Relaxed crystal structures

K2Zn3S4 (P2/c), relaxed in r2SCAN:
{"group": "P2/c", "cell": {"a": 7.158, "b": 5.705, "c": 10.874, "beta": 112.21}, "sites": [["K", "2a", 0, 0, 0], ["K", "2e", 0, 0.4851, 0.25], ["Zn", "2f", 0.5, 0.75, 0.25], ["Zn", "4g", 0.4996, 0.2498, 0.0271], ["S", "4g", 0.2945, 0.027, 0.831], ["S", "4g", 0.2946, 0.4727, 0.5667]]}
